Relaxed surfaces of AgInO4Mg2 (P-3m1)

Miller indices refer to the conventional cell with roughly a = 3.3 Å, c = 11.4 Å. A slab's termination, or an adsorbate's site, needn't be the most stable one. Unless it was free, the lattice is the bulk crystal's, which may come from another functional.

A (10-10) slab (4 Ag, 4 In, 8 Mg and 16 O atoms), relaxed in r2SCAN:
32
Lattice="3.271 0 0 0 11.4257 0 0 0 24.7869" pbc="T T F"
O 0 6.595 7.169
Mg 0 8.463 7.474
In 1.636 5.659 8.149
O 1.636 9.18 8.127
O 1.636 1.902 8.303
Ag 1.636 11.315 8.254
Mg 0 2.525 9.048
O 0 4.544 9.04
O 1.636 6.779 10.014
Mg 1.636 8.753 10.103
Ag 0 0.001 10.989
O 0 2.1 11.016
In 0 5.663 10.974
O 0 9.306 10.974
Mg 1.636 2.637 11.902
O 1.636 4.615 11.934
O 0 6.811 12.853
Mg 0 8.789 12.885
Ag 1.636 -0.001 13.798
O 1.636 2.119 13.813
In 1.636 5.762 13.813
O 1.636 9.325 13.771
Mg 0 2.672 14.684
O 0 4.647 14.773
O 1.636 6.882 15.747
Mg 1.636 8.901 15.739
Ag 0 0.111 16.533
O 0 9.524 16.484
In 0 5.767 16.638
O 0 2.246 16.66
Mg 1.636 2.962 17.313
O 1.636 4.831 17.618

A (11-20) slab (7 Ag, 7 In, 14 Mg and 28 O atoms), relaxed in r2SCAN:
56
Lattice="5.6656 0 0 0 11.4257 0 0 0 24.2131" pbc="T T F"
O 1.719 4.67 7.154
O 3.947 6.755 7.154
Ag 0 0 7.325
O 5.612 2.037 7.256
In 0 5.713 7.343
O 0.053 9.389 7.256
Mg 1.663 2.767 7.365
Mg 4.002 8.659 7.365
Ag 2.833 0 8.836
O 2.757 2.118 8.818
Mg 4.654 2.598 8.822
In 2.833 5.713 8.751
Mg 1.012 8.827 8.822
O 2.908 9.308 8.818
O 4.681 4.577 8.855
O 0.985 6.848 8.855
O 1.88 4.622 10.442
O 3.786 6.804 10.442
Ag 0 0 10.474
O 5.616 2.101 10.48
Mg 1.836 2.652 10.482
In 0 5.713 10.489
Mg 3.829 8.774 10.482
O 0.05 9.325 10.48
Ag 2.833 0 12.107
O 2.789 2.098 12.107
Mg 4.677 2.647 12.107
O 4.711 4.614 12.107
In 2.833 5.713 12.107
O 0.955 6.812 12.107
Mg 0.988 8.779 12.107
O 2.876 9.327 12.107
Ag 0 0 13.739
O 5.616 2.101 13.733
Mg 1.836 2.652 13.731
In 0 5.713 13.724
Mg 3.829 8.774 13.731
O 0.05 9.325 13.733
O 1.88 4.622 13.771
O 3.786 6.804 13.771
Ag 2.833 0 15.377
O 2.757 2.118 15.395
Mg 4.654 2.598 15.391
O 4.681 4.577 15.358
O 0.985 6.848 15.358
Mg 1.012 8.827 15.391
O 2.908 9.308 15.395
In 2.833 5.713 15.462
Mg 1.663 2.767 16.848
Mg 4.002 8.659 16.848
Ag 0 0 16.888
In 0 5.713 16.87
O 5.612 2.037 16.957
O 0.053 9.389 16.957
O 1.719 4.67 17.059
O 3.947 6.755 17.059

A (11-21) slab (14 Ag, 14 In, 28 Mg and 56 O atoms), relaxed in r2SCAN:
112
Lattice="11.3311 0 0 2.8328 11.5421 0 0 0 25.733" pbc="T T F"
O 2.499 6.831 7.158
O 9.712 6.856 7.254
In 11.752 6.895 7.361
Mg 3.619 8.416 7.741
Mg 9.507 8.687 7.815
O 5.371 9.112 7.771
O 11.403 9.03 7.881
Ag 5.506 11.144 8.127
Ag 11.458 11.144 8.148
O 8.579 1.63 8.32
O 2.828 1.633 8.37
Mg 4.486 2.488 8.547
Mg 10.234 2.49 8.58
O 4.557 4.381 8.636
O 10.392 4.39 8.642
In 8.667 5.586 8.785
In 2.853 5.517 8.904
O 6.844 6.518 8.941
Mg 6.543 8.426 9.16
O 12.318 6.622 9.343
O 8.451 9.051 9.338
O 2.841 9.021 9.422
Mg 12.317 8.591 9.588
Ag 2.884 11.107 9.679
Ag 8.423 11.127 9.653
O 5.645 1.669 9.869
O 11.322 1.652 9.931
Mg 7.546 2.157 9.877
Mg 1.883 2.134 9.975
O 7.632 4.11 10.145
O 1.904 4.105 10.241
In 5.742 5.221 10.254
In 11.327 5.13 10.48
O 3.851 6.339 10.585
O 9.502 6.331 10.63
Mg 3.843 8.261 10.936
Mg 9.388 8.261 10.929
O 5.717 8.791 10.946
O 11.254 8.839 11.158
Ag 5.701 10.871 11.242
Ag 11.275 10.913 11.329
O 8.478 1.443 11.475
O 2.84 1.412 11.558
Mg 10.374 1.925 11.634
Mg 4.722 1.967 11.602
O 4.74 3.908 11.842
O 10.377 3.859 11.933
In 8.482 4.957 12.004
In 2.861 4.944 12.089
O 6.608 6.038 12.154
O 12.308 6.007 12.261
Mg 6.606 7.971 12.483
Mg 12.281 7.932 12.579
O 2.83 8.516 12.599
O 8.47 8.567 12.614
Ag 2.859 10.592 12.862
Ag 8.472 10.638 12.871
O 11.36 1.121 13.12
O 5.668 1.172 13.134
Mg 1.893 1.717 13.25
Mg 7.549 1.756 13.154
O 7.521 3.681 13.472
O 1.891 3.65 13.579
In 5.638 4.744 13.644
In 11.347 4.732 13.729
O 9.452 5.829 13.8
O 3.759 5.78 13.891
Mg 3.776 7.721 14.131
Mg 9.455 7.763 14.099
O 5.659 8.276 14.175
O 11.352 8.245 14.258
Ag 11.387 10.317 14.404
Ag 5.63 10.359 14.491
O 8.575 0.85 14.575
O 2.781 0.897 14.787
Mg 4.655 1.427 14.798
Mg 10.441 1.427 14.804
O 4.647 3.349 15.148
O 10.328 3.357 15.103
In 8.503 4.558 15.253
In 2.757 4.468 15.479
O 6.594 5.583 15.492
O 12.197 5.578 15.588
Mg 6.615 7.554 15.758
O 8.507 8.037 15.802
Mg 12.284 7.531 15.856
O 2.854 8.019 15.864
Mg 7.513 1.097 16.145
Ag 2.909 10.103 16.08
Ag 8.447 10.124 16.054
O 5.658 0.667 16.311
O 11.378 0.637 16.395
O 7.511 3.067 16.39
Mg 1.955 1.262 16.573
O 1.655 3.17 16.792
In 5.645 4.172 16.83
In 11.163 4.102 16.948
O 3.942 5.307 17.097
O 9.438 5.298 17.091
Mg 4.013 7.2 17.186
Mg 9.595 7.198 17.153
O 5.67 8.055 17.363
O 11.25 8.059 17.413
Ag 5.825 10.086 17.606
Ag 11.204 10.086 17.585
O 8.427 0.658 17.852
Mg 10.322 1.001 17.918
O 3.127 0.576 17.962
Mg 4.879 1.272 17.992
In 8.078 2.793 18.372
O 10.117 2.832 18.479
O 5.999 2.857 18.575
